Relaxed structures: amorphous Ti57Zr23Pb20 oxide

A learned potential made each cell by melting and quenching, and DFT then relaxed it at 0 K.

A cell of the glass, with its volume free (O63Pb7Ti20Zr8), relaxed in r2SCAN+rVV10:
98
Lattice="10.76 0 0 0 10.76 0 0 0 10.76" pbc="T T T"
O 9.665 6.416 0.019
Ti 6.604 0.296 0.087
O 4.76 7.895 0.395
Ti 3.393 0.956 0.536
O 2.525 2.571 0.51
O 3.067 9.693 0.526
Pb 0.116 2.322 0.703
O 8.479 4.124 0.654
O 3.507 5.233 0.923
O 1.543 7.276 0.944
O 6.011 9.944 1.281
Ti 5.336 5.992 1.424
Ti 1.234 9.228 1.438
O 7.279 1.606 1.492
O 1.392 0.379 1.778
Ti 7.317 3.379 1.824
Ti 4.319 8.992 1.839
O 1.186 4.512 2.053
Ti 2.263 6.081 2.143
O 5.721 4.286 2.18
O 6.808 6.858 2.242
O 3.998 0.411 2.296
Pb 9.668 5.753 2.297
O 10.544 8.985 2.537
O 3.946 7.035 2.567
Pb 9.282 0.237 2.76
O 2.598 9.129 2.903
O 8.233 3.717 3.338
O 10.733 2.526 3.403
Ti 2.401 0.32 3.468
O 0.997 6.81 3.524
O 5.244 8.897 3.538
O 7.655 9.8 3.613
Ti 1.469 3.54 3.662
O 2.635 2.177 3.801
O 9.129 7.42 3.969
Zr 7.166 7.908 4.007
Pb 5.841 0.41 4.074
O 2.816 5.107 4.09
Ti 10.741 8.231 4.313
Ti 4.189 7.552 4.457
O 0.836 10.408 4.479
Pb 5.008 4.152 4.614
O 5.519 6.377 4.65
Zr 9.44 3.133 4.899
O 3.46 10.67 5.048
O 0.459 4.297 5.124
O 9.338 1.092 5.246
Ti 1.618 5.979 5.46
O 2.573 7.737 5.49
O 7.406 2.696 5.662
O 0.096 6.87 5.891
O 4.843 8.566 5.88
O 9.992 9.093 5.873
O 7.474 8.145 6.015
Ti 10.737 0.049 6.089
O 8.345 5.438 6.052
Ti 3.119 9.472 6.335
O 6.681 0.024 6.519
O 0.773 1.847 6.836
Ti 7.975 1.205 6.899
O 2.065 5.155 6.947
Zr 9.11 7.27 6.937
O 9.444 3.284 6.996
Ti 7.604 4.087 6.976
O 5.776 4.575 6.957
O 1.547 10.271 7.175
Zr 6.166 8.917 7.432
O 9.361 0.137 7.672
Zr 0.578 3.934 7.717
O 4.207 9.981 7.695
O 7.206 2.144 8.235
Pb 4.922 2.071 8.252
O 10.185 5.818 8.288
Ti 1.624 1.095 8.366
O 7.341 7.359 8.365
O 4.804 7.491 8.371
Zr 5.732 5.755 8.648
O 9.877 8.395 8.572
O 2.111 2.894 8.703
O 7.636 4.757 8.755
O 2.184 8.116 8.86
O 4.432 4.242 9.296
O 6.114 9.856 9.39
Ti 9.856 10.142 9.371
O 3.008 0.438 9.472
O 10.342 3.571 9.543
Zr 3.808 8.976 9.491
O 0.294 0.843 9.555
Zr 0.593 7.204 9.645
O 1.618 5.334 9.678
Ti 9.15 4.892 9.783
Ti 2.867 4.178 10.197
O 8.499 10.552 10.475
O 5.089 1.438 10.605
O 6.22 5.851 10.633
O 0.268 9.196 10.606
Pb 7.499 7.955 10.714

A cell of the glass, with its volume free (O63Pb7Ti20Zr8), relaxed in r2SCAN+rVV10:
98
Lattice="11.0264 0 0 0 11.0264 0 0 0 11.0264" pbc="T T T"
O 6.973 8.225 0.03
O 5.256 5.546 0.166
O 0.934 7.611 0.18
Pb 1.038 3.148 0.328
Zr 6.534 3.893 0.253
Ti 9.354 5.558 0.287
O 9.895 1.744 0.49
O 2.656 5.428 0.553
Zr 2.944 7.543 0.842
O 7.406 2.265 1.224
O 4.667 8.958 1.318
O 9.227 8.982 1.313
O 8.049 4.732 1.457
O 10.04 6.585 1.573
O 10.363 4.09 1.72
Ti -0.001 8.384 1.675
O 2.581 2.843 1.999
O 7.471 10.573 1.95
Ti 8.983 2.736 2.088
Zr 3.649 4.435 2.142
Zr 6.497 8.738 2.072
O 0.029 10.291 2.065
Pb 5.782 1.088 2.25
O 5.664 4.122 2.323
O 1.909 8.72 2.255
Ti 9.262 10.607 2.594
Pb 2.062 0.032 2.731
O 3.103 6.62 2.787
O 6.646 6.881 2.824
O 9.567 1.319 3.069
Ti 7.312 5.207 3.253
Zr 10.642 5.522 3.349
O 0.101 7.642 3.392
O 8.042 3.342 3.649
O 5.876 9.622 3.85
Ti 1.936 7.723 3.925
O 8.909 5.786 4.067
O 0.308 3.682 4.168
O 3.314 4.346 4.187
O 8.971 9.905 4.241
O 7.001 1.177 4.536
O 3.169 9.102 4.474
O 1.293 5.989 4.725
O 1.127 10.896 4.772
O 6.495 4.844 4.911
Pb 4.635 6.196 4.881
Ti 1.752 4.054 5.124
Ti 6.866 3.018 5.166
Ti 4.804 9.61 5.305
Ti 7.764 10.8 5.313
O 5.087 2.588 5.577
O 1.3 8.174 5.801
O 2.232 2.368 5.921
Pb 10.925 1.446 5.96
Ti 1.917 9.912 6.125
O 3.75 10.999 6.124
O 4.85 8.161 6.325
O 6.515 9.899 6.325
Ti 3.838 1.815 6.558
O 7.714 3.089 6.754
O 1.066 4.631 6.811
O 3.245 6.199 6.781
Ti 1.329 6.4 6.823
O 8.437 0.372 6.882
O 0.907 10.892 7.337
Pb 8.334 6.361 7.829
O 10.767 6.841 7.818
O 2.644 9.189 7.906
Zr 3.962 7.66 8.077
Ti 6.937 10.127 8.119
O 6.135 0.852 8.163
Ti 7.787 1.94 8.172
O 4.006 2.507 8.246
O 5.743 6.479 8.448
O 8.003 8.569 8.425
O 9.506 2.14 8.702
O 2.031 6.675 8.819
O 5.408 9.387 8.836
Zr 1.654 10.479 9.278
O 3.59 0.287 9.47
O 6.803 2.786 9.531
Pb 3.519 4.619 9.451
Ti 5.02 1.596 9.622
Ti 0.329 6.657 9.584
O 8.216 10.944 9.557
O 0.853 1.236 9.74
Ti 10.064 0.914 9.959
O 10.677 9.997 9.961
O 9.567 7.181 10.132
O 10.796 5.029 10.198
O 7.656 5.502 10.164
Ti 6.1 6.784 10.196
O 4.257 7.671 10.199
Zr 8.811 9.099 10.287
Ti 4.467 9.85 10.467
O 2.636 9.51 10.845
O 4.647 2.934 10.896
O 5.509 0.256 10.98

A cell of the glass, with its volume free (O63Pb7Ti20Zr8), relaxed in r2SCAN+rVV10:
98
Lattice="10.8405 0 0 0 10.8405 0 0 0 10.8405" pbc="T T T"
O 2.221 5.433 -0.001
O 8.222 1.575 0.065
O 10.449 5.282 0.136
Zr 8.673 6.339 0.255
Pb 4.738 9.431 0.374
O 4.22 6.814 0.517
Ti 10.04 1.807 0.601
O 9.455 8.146 0.618
Ti 7.502 3.119 0.681
O 10.589 0.108 0.88
O 4.047 3.739 1.311
Ti 4.908 1.976 1.374
O 0.72 2.813 1.367
Pb 8.077 10.019 1.419
Ti 3.407 5.363 1.51
O 7.15 6.019 1.519
O 9.138 3.528 1.614
O 1.037 8.641 1.689
Ti 0.003 4.684 1.856
O 6.503 2.606 2.149
O 3.063 1.679 2.192
O 6.11 8.617 2.226
O 5.318 0.277 2.286
O 1.754 5.02 2.546
O 9.917 6.121 2.493
Ti 6.074 6.843 2.683
O 9.109 1.24 2.753
O 4.587 5.8 3.001
Pb 2.423 10.177 2.99
Ti 1.653 2.557 3.063
Zr 10.793 7.808 3.183
O 9.199 9.201 3.375
O 10.733 3.69 3.648
Ti 9.076 2.909 3.667
Ti 5.399 9.946 3.729
O 0.937 1.071 3.801
O 7.815 4.192 4.042
O 4.188 8.469 4.021
Pb 4.909 3.401 4.119
Zr 9.987 0.128 4.229
O 1.582 6.964 4.225
O 7.102 6.938 4.253
O 2.459 3.471 4.407
O 0.744 9.469 4.432
O 6.932 9.916 4.596
Ti 1.719 5.215 4.757
O 4.315 0.151 4.888
O 9.282 1.873 5.228
O 9.941 7.46 5.195
Ti 7.342 5.317 5.368
Zr 8.108 8.484 5.423
O 6.45 1.826 5.547
Ti 3.652 7.539 5.53
O 5.689 4.861 5.726
O 3.251 5.642 5.746
O 9.592 9.928 5.975
O 0.434 5.115 6.078
O 4.113 2.69 6.344
Ti 0.435 8.924 6.258
Ti 4.8 1.048 6.393
O 5.12 7.77 6.5
O 2.429 8.523 6.503
O 8.02 6.638 6.646
O 8.151 4.11 6.726
Ti 10.028 6.261 6.806
Ti 7.464 2.298 6.915
O 7.465 9.151 7.328
Pb 10.809 1.579 7.436
Zr 4.397 4.559 7.427
O 0.883 10.292 7.413
O 0.065 7.627 7.533
O 3.767 0.335 7.827
O 8.666 1.175 7.84
O 6.203 0.963 7.905
O 6.358 3.401 8.14
O 5.818 5.813 8.276
Zr 6.148 7.884 8.348
Zr 2.663 9.626 8.338
O 9.549 5.438 8.39
O 3.093 5.785 8.365
Ti 7.589 5.053 8.479
Ti 7.96 10.387 8.651
O 3.824 3.128 8.858
O 4.224 8.33 9.04
Ti 5.221 2.05 9.173
Pb 0.718 4.535 9.17
O 7.647 6.905 9.435
O 9.472 9.881 9.383
O 1.649 8.005 9.674
O 6.636 9.555 9.736
O 10.67 2.183 9.784
Ti 3.033 6.786 9.866
O 1.884 10.49 10.016
O 7.916 4.441 10.161
Pb 2.246 1.874 10.48
O 4.526 0.954 10.612
O 5.865 2.907 10.661
Zr 0.258 9.237 10.686

A cell of the glass, with its volume free (O63Pb7Ti20Zr8), relaxed in r2SCAN+rVV10:
98
Lattice="10.9102 0 0 0 10.9102 0 0 0 10.9102" pbc="T T T"
O 9.98 7.288 0.193
O 2.115 0.803 0.3
Ti 6.232 6.637 0.312
Zr 5.276 9.887 0.285
Zr 7.909 1.223 0.374
Ti 0.203 1.464 0.357
O 6.228 4.775 0.376
Zr 9.775 9.367 0.578
O 9.557 2.514 0.76
O 3.164 9.453 0.772
O 8.98 5.098 0.938
O 5.816 0.761 1.142
O 4.727 6.999 1.25
O 8.036 10.221 1.382
O 7.478 7.18 1.504
O 0.935 2.752 1.637
Ti 10.408 4.007 1.596
Pb 3.159 3.022 1.727
O 0.252 10.751 1.725
Ti 2.094 10.691 1.882
Ti 9.449 6.693 2.016
O 2.048 7.23 1.962
O 5.364 9.33 2.293
O 7.81 1.671 2.366
O 0.111 5.707 2.353
Ti 3.592 7.976 2.429
O 9.93 8.45 2.419
Zr 6.623 0.013 2.95
O 2.952 1.034 2.93
O 2.629 9.513 3.345
O 9.747 3.732 3.393
O 2.328 4.364 3.449
Ti 1.719 6.044 3.493
Pb 6.643 7.505 3.641
O 8.711 6.44 3.744
Ti 8.599 2.224 3.947
O 7.247 3.911 3.928
O 3.497 6.953 3.962
O 9.898 1.056 4.264
O 7.642 9.58 4.322
Pb 10.044 9.646 4.42
O 5.107 10.684 4.611
Ti 3.308 10.753 4.58
O 7.1 1.252 4.66
Ti 8.424 4.928 4.771
Pb 0.708 3.07 4.907
O 0.69 6.249 4.955
O 2.208 1.177 5.454
Pb 5.704 3.386 5.669
O 6.848 5.657 5.704
O 8.952 3.29 5.792
O 2.967 9.601 6.022
Zr 6.889 10.656 6.076
Pb 4.309 6.964 6.259
O 9.248 6.023 6.511
O 3.937 4.782 6.607
Ti 0.279 6.195 6.862
O 2.053 7.051 7.047
O 4.363 1.26 7.111
O 0.585 4.462 7.059
O 0.155 8.942 7.135
Ti 2.611 1.274 7.232
O 7.051 1.47 7.222
O 8.407 9.931 7.22
Ti 1.968 8.857 7.337
Ti 7.654 6.006 7.395
O 6.922 7.633 7.574
O 9.978 1.2 7.662
Zr 8.68 2.686 7.717
O 7.056 4.169 7.705
O 5.832 10.054 7.67
O 2.319 2.891 7.92
O 1.674 10.852 8.218
Ti 3.72 4.348 8.357
Zr 10.151 10.27 8.4
Zr 5.659 1.125 8.738
O 10.795 6.396 8.73
Ti 7.183 9.087 8.698
O 9.656 4.029 8.896
Ti 0.749 3.903 8.965
O 5.043 5.52 9.024
O 2.881 8.684 8.977
O 4.836 3.023 9.16
O 2.319 4.952 9.333
O 7.767 5.862 9.469
O 8.858 9.042 9.536
Ti 6.317 4.242 9.569
O 0.635 2.267 9.724
O 7.271 2.436 9.691
O 4.171 0.059 9.763
Ti 2.392 10.221 9.887
O 6.835 10.751 9.887
Ti 9.577 5.65 10.071
O 6.131 8.285 10.16
O 0.59 9.555 10.168
O 9.657 0.395 10.424
Pb 1.607 6.948 10.42
O 0.272 4.724 10.737

A cell of the glass, with its volume free (O63Pb7Ti20Zr8), relaxed in r2SCAN+rVV10:
98
Lattice="10.7962 0 0 0 10.7962 0 0 0 10.7962" pbc="T T T"
O 9.843 6.013 0.059
Ti 5.198 9.132 0.259
O 9.856 0.06 0.636
Pb 7.739 7.048 0.787
O 2.715 4.233 0.947
O 6.89 9.653 0.998
O 1.263 1.535 1.101
Pb 4.826 3.291 1.065
O 3.771 8.323 1.145
O 7.561 1.471 1.208
O 10.381 3.664 1.313
Ti 2.953 0.644 1.482
Ti 8.564 2.969 1.658
O 7.393 4.383 1.746
O 1.361 7.209 1.742
O 4.687 10.684 1.742
Zr 1.448 3.281 2.137
O 2.032 10.122 2.424
Zr 6.487 0.398 2.571
Ti 2.644 8.333 2.579
O 3.268 2.13 2.724
O 9.445 7.02 2.804
O 6.701 6.688 3.036
Ti 6.438 4.972 3.223
O 8.094 10.286 3.339
Pb 10.677 0.089 3.373
Ti 0.299 6.649 3.382
O 5.89 2.29 3.497
O 8.659 2.547 3.455
O 1.208 4.951 3.469
O 3.442 6.913 3.498
O 4.624 4.562 3.619
O 0.719 2.339 3.905
O 1.096 8.184 4.047
Ti 4.368 2.777 4.448
O 3.553 9.318 4.432
O 7.536 4.867 4.631
Zr 8.258 6.954 4.58
O 5.902 10.647 4.563
Ti 3.576 5.746 4.827
O 10.295 6 5.058
O 9.246 8.77 5.054
Ti 7.71 9.838 5.098
Zr 0.65 3.844 5.179
O 6.753 8.221 5.186
Zr 7.846 2.817 5.341
O 2.941 4.01 5.341
Ti 2.233 8.815 5.437
O 3.515 1.269 5.48
O 1.055 10.335 5.598
O 8.206 0.832 5.823
O 5.634 3.247 5.849
Ti 4.591 10.629 5.795
O 9.532 3.712 5.997
O 4.944 5.949 5.984
O 2.403 6.996 6.099
O 1.239 2.364 6.737
O 8.298 6.578 6.701
Ti 1.909 0.707 6.779
O 3.2 9.704 6.914
O 0.967 4.821 7.035
Ti 9.761 5.555 7.026
O 5.581 0.485 7.192
Ti 4.968 4.463 7.205
O 7.701 9.597 7.203
Pb 9.992 9.091 7.28
Pb 6.326 7.582 7.484
O 7.624 2.506 7.597
Ti 7.717 0.543 7.813
Ti 1.823 6.467 7.806
O 10.762 6.943 7.843
O 4.084 3.078 8.119
O 3.342 5.364 8.088
O 6.363 4.996 8.193
Zr 2.048 3.555 8.328
O 0.935 10.569 8.257
O 2.947 0.983 8.357
O 9.231 4.715 8.562
O 9.234 0.465 8.924
O 2.263 7.967 8.891
Ti 7.518 3.638 8.993
Ti 2.677 9.817 8.963
Zr 4.91 1.336 9.063
O 6.797 0.34 9.457
O 0.603 2.74 9.525
O 1.257 5.211 9.509
O 4.44 9.984 9.554
O 6.079 2.91 9.81
Zr 0.358 0.806 10.083
O 8.7 8.782 10.072
Ti 10.286 4.418 10.231
O 5.727 7.628 10.317
O 8.689 3.283 10.42
Pb 0.127 7.947 10.568
O 1.978 10.333 10.567
Ti 8.247 10.44 10.594
Pb 3.233 6.197 10.745
O 3.841 1.61 10.791

A cell of the glass, with its volume free (O63Pb7Ti20Zr8), relaxed in r2SCAN+rVV10:
98
Lattice="10.8352 0 0 0 10.8352 0 0 0 10.8352" pbc="T T T"
Zr 0.417 2.315 0.004
O 9.065 2.197 0.116
Ti 9.455 8.132 0.109
O 3.441 8.975 0.117
Ti 5.964 3.627 0.169
Ti 1.735 9.558 0.349
O 6.515 0.146 0.433
Zr 8.623 0.254 0.402
Ti 5.138 6.455 0.474
Ti 5.133 9.561 0.482
Ti 8.999 5.206 0.733
O 0.484 8.114 0.748
O 10.653 4.251 0.918
O 3.557 6.424 1.171
O 10.55 0.719 1.306
O 5.359 2.426 1.278
O 5.913 8.046 1.288
O 8.486 6.921 1.361
O 6.025 5.15 1.499
O 1.798 2.163 1.572
O 8.778 9.283 1.564
O 4.462 10.656 1.795
O 1.855 10.254 2.083
O 1.259 5.729 2.326
O 8.153 0.903 2.449
Pb 3.188 4.305 2.421
Zr 6.069 1.034 2.635
O 8.796 4.714 2.611
Ti 7.458 8.147 2.637
Ti 0.829 1.109 2.675
Ti 10.689 4.516 2.918
O 6.752 9.737 3.145
O 0.047 2.794 3.332
Ti 3.364 10.477 3.351
Zr 6.674 4.782 3.513
Pb 0.912 7.774 3.54
O 6.512 2.817 3.611
Ti 8.625 10.461 3.727
O 3.344 8.841 3.939
O 6.972 6.932 3.994
O 10.436 10.798 4.007
O 4.704 0.667 4.146
O 4.744 5.03 4.092
O 8.762 8.59 4.248
O 2.005 0.641 4.359
O 10.702 5.656 4.449
O 2.176 4.171 4.684
O 7.936 0.466 5.145
Pb 8.912 2.825 5.054
Pb 4.439 7.248 5.153
Pb 4.19 3.12 5.455
O 7.169 4.66 5.527
O 2.134 6.889 5.484
Ti 0.627 0.228 5.622
Ti 1.19 5.261 5.676
Ti 7.926 7.759 5.792
O 0.046 1.88 5.932
O 1.131 9.317 6.422
O 10.668 4.288 6.665
O 9.209 6.974 6.691
Pb 3.882 10.684 6.831
O 7.378 9.123 6.905
O 6.476 6.871 7.022
O 9.812 10.5 6.999
Ti 8.05 0.245 7.051
O 8.369 2.099 7.143
Ti 6.6 5.027 7.17
O 2.626 3.535 7.279
Ti 1.942 7.929 7.299
O 3.69 8.337 7.285
O 6.119 0.565 7.373
O 1.646 0.744 7.38
O 5.084 4.11 7.523
Zr 0.799 2.726 7.696
O 1.072 6.241 7.667
O 8.104 4.684 8.125
Zr 9.988 5.675 8.114
Zr 0.375 10.339 8.527
Ti 6.464 8.136 8.62
Ti 3.678 3.265 8.842
O 4.224 1.534 8.883
O 10.512 1.477 8.979
O 1.389 8.634 9
O 7.953 0.531 9.107
Zr 8.545 2.766 9.067
O 10.378 3.871 9.134
Ti 6.003 0.743 9.156
O 5.519 9.681 9.356
O 6.499 2.565 9.551
O 1.992 3.026 9.638
O 5.423 6.931 9.558
O 7.889 8.093 9.613
O 9.855 6.369 10.13
O 9.832 9.758 10.088
O 1.483 0.209 10.233
O 4.479 4.374 10.24
O 7.767 4.379 10.633
Pb 1.515 6.107 10.819
